Relaxed structures from a DFT study of 2,2,6,6-tetramethyl-3,5-heptanedione (enol) adsorbed on bare Mo(110)

They can include metastable forms and reference structures, such as a clean host or a free molecule. Learned potentials proposed many of the starting structures, and made any amorphous part.

A slab (C11H20Mo88O2), relaxed in r2SCAN+rVV10 with the first 44 atoms held:
121
Lattice="12.9631 0 0 -6.1003 11.8623 0 0 0 31" pbc="T T F"
Mo 6.482 0 5
Mo 9.15 0.539 5
Mo 11.819 1.078 5
Mo 1.525 1.618 5
Mo 4.194 2.157 5
Mo 6.863 2.696 5
Mo 9.532 3.235 5
Mo -0.762 3.774 5
Mo 1.906 4.314 5
Mo 4.575 4.853 5
Mo 7.244 5.392 5
Mo -3.05 5.931 5
Mo -0.381 6.47 5
Mo 2.288 7.01 5
Mo 4.957 7.549 5
Mo 7.625 8.088 5
Mo -2.669 8.627 5
Mo 0 9.166 5
Mo 2.669 9.706 5
Mo 5.338 10.245 5
Mo -4.957 10.784 5
Mo -2.288 11.323 5
Mo 0 0 7.223
Mo 2.669 0.539 7.223
Mo 5.338 1.078 7.223
Mo 8.007 1.618 7.223
Mo 10.676 2.157 7.223
Mo 0.381 2.696 7.223
Mo 3.05 3.235 7.223
Mo 5.719 3.774 7.223
Mo 8.388 4.314 7.223
Mo -1.906 4.853 7.223
Mo 0.763 5.392 7.223
Mo 3.431 5.931 7.223
Mo 6.1 6.47 7.223
Mo 8.769 7.01 7.223
Mo -1.525 7.549 7.223
Mo 1.144 8.088 7.223
Mo 3.813 8.627 7.223
Mo 6.482 9.166 7.223
Mo -3.813 9.706 7.223
Mo -1.144 10.245 7.223
Mo 1.525 10.784 7.223
Mo 4.194 11.323 7.223
Mo 9.529 3.238 9.441
Mo -0.788 3.795 9.418
Mo 4.954 7.546 9.448
Mo 2.662 9.7 9.433
Mo 6.48 0.003 9.459
Mo 9.167 0.555 9.481
Mo 11.842 1.09 9.5
Mo 1.518 1.613 9.497
Mo 4.192 2.153 9.463
Mo 6.87 2.693 9.462
Mo 1.903 4.303 9.465
Mo 4.581 4.846 9.458
Mo 7.248 5.392 9.458
Mo -3.053 5.941 9.467
Mo -0.369 6.479 9.453
Mo 2.292 7.009 9.45
Mo 7.618 8.093 9.466
Mo -2.666 8.623 9.463
Mo -0.006 9.17 9.457
Mo 5.347 10.262 9.475
Mo -4.947 10.784 9.452
Mo -2.291 11.324 9.462
Mo 2.656 0.542 11.594
Mo 5.345 1.067 11.58
Mo 8.001 1.611 11.613
Mo 3.111 3.273 11.644
Mo 5.738 3.784 11.586
Mo 8.391 4.309 11.585
Mo -1.916 4.873 11.551
Mo 0.771 5.409 11.597
Mo 3.443 5.945 11.584
Mo 6.098 6.456 11.606
Mo 8.767 7.001 11.6
Mo -1.507 7.563 11.608
Mo 1.153 8.102 11.593
Mo 3.822 8.63 11.594
Mo 6.506 9.146 11.579
Mo -3.806 9.693 11.581
Mo -1.156 10.232 11.597
Mo 1.516 10.756 11.581
Mo 4.155 11.236 11.592
Mo 10.713 2.212 11.716
Mo 0.394 2.81 11.684
Mo 6.879 11.798 11.747
O 11.371 0.204 13.17
O 1.023 0.772 13.621
C 11.019 1.453 13.741
C -0.835 2.403 13.748
C 0.622 2.193 13.77
H 3.069 3.742 13.774
H 8.175 1.651 13.959
H 2.601 11.786 14.023
H 3.295 1.968 14.135
H -1.102 3.338 14.223
H 0.895 4.871 14.263
H 0.768 0.235 14.393
C 2.912 2.92 14.512
C 8.68 0.873 14.567
C 1.437 2.855 14.899
C 10.083 1.336 14.955
H 9.641 3.468 14.956
C 0.954 4.278 15.185
H 3.541 3.215 15.356
H 8.054 0.735 15.453
H 4.592 11.167 15.46
C 9.951 2.688 15.659
H -0.024 4.3 15.669
H 1.664 4.776 15.848
C 10.674 0.294 15.921
H 1.732 1.033 16.099
H 10.885 2.994 16.133
H 11.693 0.559 16.208
C 1.309 2.037 16.196
H 9.19 2.618 16.439
H 0.264 1.956 16.503
H 10.073 0.24 16.831
H 1.854 2.531 17.002

A slab (C11H20Mo88O2), relaxed in r2SCAN+rVV10 with the first 44 atoms held:
121
Lattice="12.9631 0 0 -6.1003 11.8623 0 0 0 31" pbc="T T F"
Mo 6.482 0 5
Mo 9.15 0.539 5
Mo 11.819 1.078 5
Mo 1.525 1.618 5
Mo 4.194 2.157 5
Mo 6.863 2.696 5
Mo 9.532 3.235 5
Mo -0.762 3.774 5
Mo 1.906 4.314 5
Mo 4.575 4.853 5
Mo 7.244 5.392 5
Mo -3.05 5.931 5
Mo -0.381 6.47 5
Mo 2.288 7.01 5
Mo 4.957 7.549 5
Mo 7.625 8.088 5
Mo -2.669 8.627 5
Mo 0 9.166 5
Mo 2.669 9.706 5
Mo 5.338 10.245 5
Mo -4.957 10.784 5
Mo -2.288 11.323 5
Mo 0 0 7.223
Mo 2.669 0.539 7.223
Mo 5.338 1.078 7.223
Mo 8.007 1.618 7.223
Mo 10.676 2.157 7.223
Mo 0.381 2.696 7.223
Mo 3.05 3.235 7.223
Mo 5.719 3.774 7.223
Mo 8.388 4.314 7.223
Mo -1.906 4.853 7.223
Mo 0.763 5.392 7.223
Mo 3.431 5.931 7.223
Mo 6.1 6.47 7.223
Mo 8.769 7.01 7.223
Mo -1.525 7.549 7.223
Mo 1.144 8.088 7.223
Mo 3.813 8.627 7.223
Mo 6.482 9.166 7.223
Mo -3.813 9.706 7.223
Mo -1.144 10.245 7.223
Mo 1.525 10.784 7.223
Mo 4.194 11.323 7.223
Mo 9.169 0.536 9.44
Mo 1.898 4.315 9.447
Mo 4.557 4.855 9.441
Mo 0.395 11.858 9.449
Mo 11.825 1.076 9.453
Mo 1.536 1.619 9.456
Mo 4.209 2.174 9.47
Mo 6.856 2.694 9.475
Mo 9.517 3.217 9.479
Mo -0.771 3.769 9.455
Mo 7.232 5.374 9.475
Mo 9.901 5.923 9.459
Mo -0.381 6.472 9.457
Mo 2.285 7.014 9.462
Mo 4.961 7.549 9.463
Mo 7.626 8.083 9.459
Mo -2.67 8.626 9.456
Mo -0.009 9.168 9.459
Mo 2.663 9.699 9.46
Mo 5.337 10.24 9.46
Mo -4.955 10.783 9.455
Mo -2.267 11.344 9.478
Mo 2.663 0.515 11.571
Mo 10.733 2.141 11.643
Mo 0.371 2.692 11.557
Mo 3.009 3.233 11.616
Mo -1.901 4.863 11.568
Mo 0.749 5.409 11.589
Mo 3.402 5.972 11.557
Mo 6.093 6.508 11.584
Mo 8.769 6.998 11.593
Mo -1.53 7.549 11.606
Mo 1.122 8.094 11.598
Mo 3.804 8.623 11.602
Mo 6.494 9.158 11.595
Mo -3.81 9.685 11.598
Mo -1.138 10.26 11.578
Mo 1.517 10.762 11.574
Mo 4.203 11.293 11.556
Mo -6.076 11.842 11.586
Mo 8.04 1.588 11.664
Mo 5.642 3.818 11.669
Mo 8.447 4.33 11.698
Mo 5.417 1.142 11.764
H 2.649 2.433 13.612
H 10.953 1.474 13.677
O 5.751 3.784 13.696
C 6.795 1.629 13.79
C 8.16 2.222 13.771
C 5.561 2.407 13.791
O 8.176 3.682 13.772
H 7.206 3.945 13.947
H 3.695 0.238 13.975
H 10.598 3.213 14.146
H 3.134 11.558 14.105
H 3.45 3.967 14.214
H 6.743 0.674 14.298
C 10.556 2.167 14.461
C 3.203 2.929 14.451
C 4.442 2.114 14.818
C 4.069 0.641 14.93
C 9.146 1.744 14.861
C 9.123 0.23 15.059
H 4.913 0.015 15.229
H 11.272 2.039 15.278
H 2.468 2.936 15.259
H 2.098 11.747 15.528
H 3.278 0.513 15.672
H 3.849 11.793 15.707
H 8.881 3.506 16.124
H 5.284 3.628 16.149
C 8.806 2.421 16.199
C 4.941 2.594 16.194
H 5.76 1.964 16.543
H 7.795 2.165 16.518
H 4.134 2.527 16.927
H 9.499 2.081 16.972

A slab (C11H20Mo88O2), relaxed in r2SCAN+rVV10 with the first 44 atoms held:
121
Lattice="12.9631 0 0 -6.1003 11.8623 0 0 0 31" pbc="T T F"
Mo 6.482 0 5
Mo 9.15 0.539 5
Mo 11.819 1.078 5
Mo 1.525 1.618 5
Mo 4.194 2.157 5
Mo 6.863 2.696 5
Mo 9.532 3.235 5
Mo -0.762 3.774 5
Mo 1.906 4.314 5
Mo 4.575 4.853 5
Mo 7.244 5.392 5
Mo -3.05 5.931 5
Mo -0.381 6.47 5
Mo 2.288 7.01 5
Mo 4.957 7.549 5
Mo 7.625 8.088 5
Mo -2.669 8.627 5
Mo 0 9.166 5
Mo 2.669 9.706 5
Mo 5.338 10.245 5
Mo -4.957 10.784 5
Mo -2.288 11.323 5
Mo 0 0 7.223
Mo 2.669 0.539 7.223
Mo 5.338 1.078 7.223
Mo 8.007 1.618 7.223
Mo 10.676 2.157 7.223
Mo 0.381 2.696 7.223
Mo 3.05 3.235 7.223
Mo 5.719 3.774 7.223
Mo 8.388 4.314 7.223
Mo -1.906 4.853 7.223
Mo 0.763 5.392 7.223
Mo 3.431 5.931 7.223
Mo 6.1 6.47 7.223
Mo 8.769 7.01 7.223
Mo -1.525 7.549 7.223
Mo 1.144 8.088 7.223
Mo 3.813 8.627 7.223
Mo 6.482 9.166 7.223
Mo -3.813 9.706 7.223
Mo -1.144 10.245 7.223
Mo 1.525 10.784 7.223
Mo 4.194 11.323 7.223
Mo 1.507 1.639 9.416
Mo 1.899 4.324 9.438
Mo 7.245 5.397 9.431
Mo 7.629 8.091 9.45
Mo 9.143 0.545 9.46
Mo 11.818 1.067 9.451
Mo 4.183 2.138 9.505
Mo 6.842 2.686 9.475
Mo 9.534 3.237 9.455
Mo -0.767 3.776 9.464
Mo 4.558 4.839 9.481
Mo -3.049 5.931 9.456
Mo -0.384 6.476 9.467
Mo 2.29 7.012 9.471
Mo 4.96 7.541 9.453
Mo -2.668 8.629 9.465
Mo 0.005 9.16 9.469
Mo 2.673 9.702 9.46
Mo 5.338 10.242 9.452
Mo -4.942 10.787 9.463
Mo -2.277 11.328 9.496
Mo 0.381 11.853 9.452
Mo 8.044 1.594 11.579
Mo 10.674 2.153 11.608
Mo 0.359 2.706 11.551
Mo 5.807 3.795 11.601
Mo 8.39 4.304 11.591
Mo -1.897 4.854 11.596
Mo 0.767 5.397 11.583
Mo 3.439 5.934 11.614
Mo 6.121 6.478 11.579
Mo 8.778 6.985 11.583
Mo -1.521 7.535 11.597
Mo 1.145 8.094 11.6
Mo 3.824 8.634 11.596
Mo 6.464 9.159 11.583
Mo -3.837 9.652 11.638
Mo -1.15 10.248 11.601
Mo 1.547 10.775 11.575
Mo 4.19 11.315 11.596
Mo 6.849 11.851 11.599
Mo 2.563 0.528 11.682
Mo 5.404 1.063 11.745
Mo 2.989 3.208 11.704
O 5.115 2.635 13.206
O -1.465 11.86 13.613
C 2.929 1.787 13.737
C 3.832 2.937 13.726
C 3.199 0.339 13.764
H -4.277 9.651 13.786
H 3.496 5.782 13.944
H 5.243 5.322 14.016
H 1.985 2.014 14.215
H -2.504 9.552 14.19
H -5.567 11.741 14.217
H 5.165 0.281 14.381
C -3.486 9.88 14.539
C 4.289 5.304 14.554
C 3.879 3.885 14.94
H 1.73 4.232 14.896
C -3.527 11.364 14.897
C -4.985 11.755 15.148
H 4.397 5.935 15.441
H -3.76 9.253 15.391
H 5.925 3.377 15.495
H 1.016 0.882 15.597
C 2.509 3.966 15.617
H -5.443 11.034 15.828
C 4.925 3.348 15.931
H 2.236 3.026 16.1
H -1.707 11.238 16.13
H 4.705 2.316 16.213
C -2.745 11.573 16.205
H 2.531 4.739 16.388
H 3.341 0.761 16.501
H 4.927 3.951 16.842
H -3.205 10.995 17.009

A slab (C11H20Mo88O2), relaxed in r2SCAN+rVV10 with the first 44 atoms held:
121
Lattice="12.9631 0 0 -6.1003 11.8623 0 0 0 31" pbc="T T F"
Mo 6.482 0 5
Mo 9.15 0.539 5
Mo 11.819 1.078 5
Mo 1.525 1.618 5
Mo 4.194 2.157 5
Mo 6.863 2.696 5
Mo 9.532 3.235 5
Mo -0.762 3.774 5
Mo 1.906 4.314 5
Mo 4.575 4.853 5
Mo 7.244 5.392 5
Mo -3.05 5.931 5
Mo -0.381 6.47 5
Mo 2.288 7.01 5
Mo 4.957 7.549 5
Mo 7.625 8.088 5
Mo -2.669 8.627 5
Mo 0 9.166 5
Mo 2.669 9.706 5
Mo 5.338 10.245 5
Mo -4.957 10.784 5
Mo -2.288 11.323 5
Mo 0 0 7.223
Mo 2.669 0.539 7.223
Mo 5.338 1.078 7.223
Mo 8.007 1.618 7.223
Mo 10.676 2.157 7.223
Mo 0.381 2.696 7.223
Mo 3.05 3.235 7.223
Mo 5.719 3.774 7.223
Mo 8.388 4.314 7.223
Mo -1.906 4.853 7.223
Mo 0.763 5.392 7.223
Mo 3.431 5.931 7.223
Mo 6.1 6.47 7.223
Mo 8.769 7.01 7.223
Mo -1.525 7.549 7.223
Mo 1.144 8.088 7.223
Mo 3.813 8.627 7.223
Mo 6.482 9.166 7.223
Mo -3.813 9.706 7.223
Mo -1.144 10.245 7.223
Mo 1.525 10.784 7.223
Mo 4.194 11.323 7.223
Mo 6.469 0.019 9.425
Mo 11.819 1.098 9.444
Mo 6.851 2.714 9.439
Mo -2.284 11.31 9.45
Mo 9.147 0.538 9.481
Mo 1.53 1.618 9.456
Mo 4.189 2.158 9.461
Mo 9.515 3.222 9.482
Mo -0.777 3.763 9.458
Mo 1.904 4.312 9.463
Mo 4.568 4.858 9.47
Mo 7.248 5.397 9.465
Mo 9.911 5.921 9.457
Mo -0.376 6.472 9.454
Mo 2.292 7.012 9.474
Mo 4.959 7.539 9.466
Mo 7.626 8.091 9.463
Mo -2.667 8.621 9.453
Mo 0.013 9.163 9.468
Mo 2.668 9.698 9.497
Mo 5.337 10.238 9.464
Mo -4.956 10.792 9.451
Mo 2.675 0.536 11.596
Mo 5.299 1.091 11.557
Mo 0.379 2.675 11.595
Mo 3.034 3.233 11.599
Mo 5.714 3.786 11.566
Mo 8.395 4.338 11.636
Mo -1.897 4.833 11.58
Mo 0.76 5.373 11.593
Mo 3.434 5.948 11.591
Mo 6.087 6.494 11.598
Mo 8.781 7.003 11.59
Mo -1.544 7.539 11.593
Mo 6.543 9.147 11.57
Mo -3.803 9.698 11.604
Mo -1.142 10.243 11.592
Mo 4.312 11.31 11.553
Mo -6.063 11.849 11.581
Mo 7.988 1.601 11.67
Mo 10.719 2.135 11.697
Mo 1.102 8.034 11.654
Mo 3.783 8.642 11.668
Mo 1.405 10.807 11.694
O 3.545 10.33 13.233
C 7.97 0.212 13.704
C 2.268 10.659 13.72
C 8.644 1.53 13.773
O 10.109 1.51 13.759
H 8.008 4.353 13.814
H 0.789 8.198 13.841
H 2.594 7.934 13.965
H 6.16 2.682 14.145
H 6.998 0.292 14.175
H 10.468 0.714 14.178
H 9.71 3.949 14.305
C 1.7 8.315 14.473
C 8.661 3.905 14.599
H -0.264 10.292 14.755
C 8.196 2.483 14.911
C 1.847 9.771 14.904
C 6.678 2.512 15.097
H 1.525 7.655 15.326
H 6.288 1.589 15.533
H 8.519 4.567 15.457
C 0.519 10.215 15.517
H 3.898 9.445 15.573
H 6.411 3.329 15.771
C 2.961 9.844 15.964
H 0.606 11.174 16.031
C 8.836 2.038 16.236
H 9.925 2.076 16.192
H 0.196 9.476 16.253
H 3.131 10.876 16.278
H 8.526 1.022 16.491
H 2.679 9.265 16.846
H 8.513 2.696 17.046

The free adsorbate (C11H20O2), relaxed in r2SCAN+rVV10:
33
C11H20O2
C -2.832 0.525 0.54
C -2.441 -0.852 0.011
C -3.145 -1.109 -1.329
C -2.855 -1.93 1.022
C -0.94 -1.005 -0.228
O -0.537 -2.116 -0.661
C -0.021 0.055 0.022
C 1.324 -0.144 -0.215
O 1.754 -1.297 -0.665
C 2.41 0.884 0.004
C 3.411 0.307 1.018
C 1.858 2.207 0.528
C 3.12 1.117 -1.339
H -2.36 0.739 1.501
H -3.913 0.562 0.688
H -2.568 1.319 -0.161
H -2.877 -2.09 -1.719
H -2.867 -0.356 -2.069
H -4.227 -1.067 -1.19
H -2.368 -1.772 1.986
H -2.584 -2.92 0.657
H -3.936 -1.894 1.176
H -0.365 1.005 0.391
H 0.889 -1.873 -0.756
H 3.829 -0.633 0.66
H 4.226 1.018 1.17
H 2.93 0.126 1.982
H 2.681 2.91 0.667
H 1.153 2.656 -0.175
H 1.358 2.083 1.49
H 3.933 1.833 -1.201
H 2.429 1.523 -2.08
H 3.535 0.188 -1.726

A slab (C11H20Mo88O2), relaxed in rev-vdW-DF2 with the first 44 atoms held:
121
Lattice="12.98 0 0 -6.1082 11.8777 0 0 0 31.0403" pbc="T T F"
Mo 6.49 0 5.006
Mo 9.162 0.54 5.006
Mo 11.834 1.079 5.006
Mo 1.527 1.62 5.006
Mo 4.199 2.16 5.006
Mo 6.872 2.7 5.006
Mo 9.544 3.239 5.006
Mo -0.763 3.779 5.006
Mo 1.909 4.32 5.006
Mo 4.581 4.859 5.006
Mo 7.253 5.399 5.006
Mo -3.054 5.939 5.006
Mo -0.382 6.478 5.006
Mo 2.291 7.019 5.006
Mo 4.963 7.559 5.006
Mo 7.635 8.098 5.006
Mo -2.673 8.638 5.006
Mo 0 9.178 5.006
Mo 2.673 9.719 5.006
Mo 5.345 10.258 5.006
Mo -4.963 10.798 5.006
Mo -2.291 11.338 5.006
Mo 0 0 7.232
Mo 2.672 0.54 7.232
Mo 5.345 1.079 7.232
Mo 8.017 1.62 7.232
Mo 10.69 2.16 7.232
Mo 0.381 2.7 7.232
Mo 3.054 3.239 7.232
Mo 5.726 3.779 7.232
Mo 8.399 4.32 7.232
Mo -1.909 4.859 7.232
Mo 0.764 5.399 7.232
Mo 3.435 5.939 7.232
Mo 6.108 6.478 7.232
Mo 8.78 7.019 7.232
Mo -1.527 7.559 7.232
Mo 1.145 8.098 7.232
Mo 3.818 8.638 7.232
Mo 6.49 9.178 7.232
Mo -3.818 9.719 7.232
Mo -1.146 10.258 7.232
Mo 1.527 10.798 7.232
Mo 4.199 11.338 7.232
Mo 9.539 3.246 9.446
Mo -0.788 3.799 9.425
Mo 2.671 9.718 9.448
Mo 6.49 0.003 9.469
Mo 9.18 0.558 9.492
Mo 11.853 1.092 9.519
Mo 1.517 1.611 9.508
Mo 4.196 2.154 9.473
Mo 6.877 2.696 9.472
Mo 1.903 4.304 9.479
Mo 4.584 4.852 9.468
Mo 7.256 5.4 9.469
Mo -3.056 5.949 9.476
Mo -0.369 6.485 9.464
Mo 2.294 7.018 9.461
Mo 4.96 7.556 9.458
Mo 7.627 8.102 9.476
Mo -2.669 8.634 9.474
Mo -0.003 9.181 9.468
Mo 5.356 10.278 9.487
Mo -4.955 10.798 9.463
Mo -2.292 11.337 9.473
Mo 2.668 0.542 11.606
Mo 5.351 1.068 11.593
Mo 8.01 1.613 11.62
Mo 3.11 3.271 11.647
Mo 5.743 3.786 11.599
Mo 8.4 4.316 11.595
Mo -1.916 4.881 11.568
Mo 0.769 5.408 11.609
Mo 3.446 5.952 11.598
Mo 6.107 6.462 11.617
Mo 8.78 7.008 11.614
Mo -1.51 7.57 11.618
Mo 1.155 8.108 11.605
Mo 3.831 8.64 11.602
Mo 6.517 9.147 11.594
Mo -3.808 9.701 11.591
Mo -1.154 10.243 11.61
Mo 1.521 10.773 11.59
Mo 4.184 11.254 11.626
Mo 10.722 2.22 11.708
Mo 0.386 2.794 11.701
Mo 6.884 11.808 11.755
O 11.414 0.073 13.264
O 1.048 0.738 13.624
C 11.033 1.36 13.741
C -0.851 2.336 13.749
C 0.615 2.155 13.786
H 3.064 3.711 13.794
H 8.158 1.566 13.932
H 2.597 11.711 14.039
H 3.303 1.939 14.206
H -1.139 3.272 14.228
H 0.88 4.849 14.263
H 0.799 0.174 14.394
C 8.674 0.802 14.565
C 2.9 2.901 14.557
C 1.416 2.829 14.926
H 9.611 3.431 14.867
C 10.072 1.291 14.955
C 0.919 4.257 15.197
H 3.516 3.229 15.411
H 8.034 0.68 15.455
C 9.912 2.671 15.609
H 4.579 11.153 15.555
H -0.078 4.279 15.66
H 1.616 4.766 15.88
C 10.65 0.289 15.977
H 1.693 0.998 16.137
H 10.835 3.006 16.103
C 1.276 2.015 16.23
H 11.668 0.574 16.28
H 9.125 2.623 16.377
H 0.223 1.942 16.538
H 10.024 0.267 16.882
H 1.829 2.509 17.043

A slab (C11H20Mo88O2), relaxed in vdW-DF2 with the first 44 atoms held:
121
Lattice="13.3105 0 0 -6.2638 12.1802 0 0 0 31.8308" pbc="T T F"
Mo 6.656 0 5.134
Mo 9.395 0.553 5.134
Mo 12.136 1.107 5.134
Mo 1.566 1.661 5.134
Mo 4.306 2.215 5.134
Mo 7.047 2.768 5.134
Mo 9.787 3.322 5.134
Mo -0.782 3.875 5.134
Mo 1.957 4.43 5.134
Mo 4.698 4.983 5.134
Mo 7.438 5.536 5.134
Mo -3.132 6.09 5.134
Mo -0.391 6.643 5.134
Mo 2.349 7.198 5.134
Mo 5.09 7.751 5.134
Mo 7.829 8.305 5.134
Mo -2.741 8.858 5.134
Mo 0 9.412 5.134
Mo 2.74 9.966 5.134
Mo 5.481 10.52 5.134
Mo -5.09 11.073 5.134
Mo -2.349 11.626 5.134
Mo 0 0 7.417
Mo 2.74 0.553 7.417
Mo 5.481 1.107 7.417
Mo 8.222 1.661 7.417
Mo 10.962 2.215 7.417
Mo 0.391 2.768 7.417
Mo 3.132 3.322 7.417
Mo 5.872 3.875 7.417
Mo 8.613 4.43 7.417
Mo -1.957 4.983 7.417
Mo 0.783 5.536 7.417
Mo 3.523 6.09 7.417
Mo 6.264 6.643 7.417
Mo 9.004 7.198 7.417
Mo -1.566 7.751 7.417
Mo 1.175 8.305 7.417
Mo 3.915 8.858 7.417
Mo 6.656 9.412 7.417
Mo -3.915 9.966 7.417
Mo -1.175 10.52 7.417
Mo 1.566 11.073 7.417
Mo 4.306 11.626 7.417
Mo 6.655 0.001 9.709
Mo 9.419 0.575 9.741
Mo 4.306 2.214 9.715
Mo 7.055 2.766 9.714
Mo 9.788 3.329 9.689
Mo -0.81 3.89 9.677
Mo 1.947 4.409 9.723
Mo 4.702 4.982 9.707
Mo 7.441 5.538 9.712
Mo -3.135 6.101 9.718
Mo -0.38 6.649 9.708
Mo 2.352 7.197 9.706
Mo 5.087 7.752 9.703
Mo 7.822 8.311 9.72
Mo -2.737 8.854 9.717
Mo -0.004 9.414 9.71
Mo 2.737 9.963 9.685
Mo 5.493 10.544 9.736
Mo -5.083 11.071 9.704
Mo -2.352 11.629 9.717
Mo 12.159 1.125 9.784
Mo 1.546 1.651 9.762
Mo 2.746 0.545 11.882
Mo 5.5 1.097 11.889
Mo 8.202 1.67 11.891
Mo 3.205 3.356 11.915
Mo 5.893 3.887 11.897
Mo 8.615 4.428 11.894
Mo -1.974 4.996 11.863
Mo 0.787 5.531 11.901
Mo 3.538 6.098 11.895
Mo 6.261 6.626 11.914
Mo 9.004 7.188 11.906
Mo -1.543 7.764 11.914
Mo 1.186 8.32 11.902
Mo 3.927 8.862 11.899
Mo 6.689 9.393 11.891
Mo -3.897 9.947 11.886
Mo -1.183 10.502 11.905
Mo 1.558 11.041 11.883
Mo 4.256 11.529 11.917
Mo 11 2.304 12.055
Mo 0.415 2.884 12.052
Mo 7.071 12.088 12.08
O 11.677 0.158 13.549
O 1.022 0.755 14.049
C 11.333 1.429 14.148
C 0.596 2.213 14.217
C -0.867 2.384 14.209
H 3.223 3.423 14.301
H 8.438 1.451 14.429
H 2.774 11.954 14.547
H -1.159 3.31 14.682
H 1.184 4.933 14.683
H 0.727 0.205 14.807
H 3.264 1.763 14.951
C 8.993 0.738 15.057
C 2.926 2.781 15.147
C 10.4 1.278 15.4
C 1.403 2.863 15.398
H 9.841 3.405 15.425
C 1.026 4.355 15.598
H -0.012 4.488 15.911
H 4.852 11.446 15.92
H 8.408 0.603 15.971
H 3.477 3.165 16.01
C 10.209 2.642 16.117
C 11.058 0.255 16.378
H 1.662 4.787 16.375
H 11.131 3.004 16.576
H 12.065 0.562 16.663
H 1.358 1.051 16.679
C 1.104 2.114 16.734
H 9.469 2.531 16.914
H 0.054 2.208 17.014
H 10.463 0.175 17.292
H 1.704 2.542 17.541
